Relaxed structures: P-3m1 CaO2H2(0001) on P-3m1 CaMg2N2(0001)

1 cell of CaO2H2(0001) on 1 of CaMg2N2(0001), with [2-1-10] along [11-20]; the film is strained by −1.4% and −1.4% in the plane and +1.0% along its normal. The learned potential PET-MAD placed the film on the substrate, for up to three pairs of terminations. DFT then relaxed up to 6 Å on each side of the interface, with the rest of the substrate held and the rest of the film rigid, and the same atoms of each slab alone.

The interface (7 Ca, 8 H, 6 Mg, 6 N and 8 O atoms), relaxed in r2SCAN+rVV10:
35
Lattice="3.5231 0 0 -1.7616 3.0511 0 0 0 50.4" pbc="T T F"
Mg 1.762 1.019 7.242
N 0.001 2.035 7.833
Ca 0.007 0.004 9.435
N 1.763 1.017 11.061
Mg 0.001 2.034 11.606
Mg 1.762 1.017 13.295
N 0 2.034 13.853
Ca 0 0 15.47
N 1.762 1.017 17.086
Mg 0 2.034 17.645
Mg 1.761 1.016 19.34
N -0.001 2.033 19.9
Ca 1.761 3.048 21.524
N 1.804 1.024 22.945
H 1.649 0.971 23.958
Mg -0.061 2.014 24.001
O 0.242 0.068 25.276
Ca 1.968 1.065 26.634
O 0.211 2.084 27.782
H 0.216 2.081 28.746
H 0.211 0.034 29.289
O 0.206 0.031 30.252
Ca 1.968 1.048 31.421
O 0.206 2.065 32.59
H 0.207 2.065 33.557
H 0.207 0.031 34.059
O 0.206 0.031 35.026
Ca 1.968 1.048 36.195
O 0.206 2.065 37.364
H 0.205 2.065 38.326
H 0.207 0.022 38.905
O 0.211 0.025 39.866
Ca 1.973 1.041 41.037
O 0.21 2.058 42.19
H 0.216 2.057 43.147

The strained slab of P-3m1 CaO2H2(0001) alone (4 Ca, 8 H and 8 O atoms), relaxed in r2SCAN+rVV10:
20
Lattice="3.5231 0 0 -1.7616 3.0511 0 0 0 32" pbc="T T F"
H 0.196 0.018 6.672
O 0.194 0.021 7.631
Ca 1.956 1.038 8.785
O 0.194 2.055 9.948
H 0.196 2.052 10.912
H 0.197 0.009 11.48
O 0.194 0.008 12.443
Ca 1.956 1.025 13.612
O 0.194 2.042 14.781
H 0.194 2.042 15.748
H 0.194 0.008 16.251
O 0.194 0.008 17.218
Ca 1.956 1.025 18.387
O 0.194 2.042 19.556
H 0.192 2.042 20.517
H -1.568 3.05 21.096
O 0.199 0.002 22.058
Ca 1.96 1.018 23.229
O 0.197 2.035 24.381
H 0.203 2.034 25.338
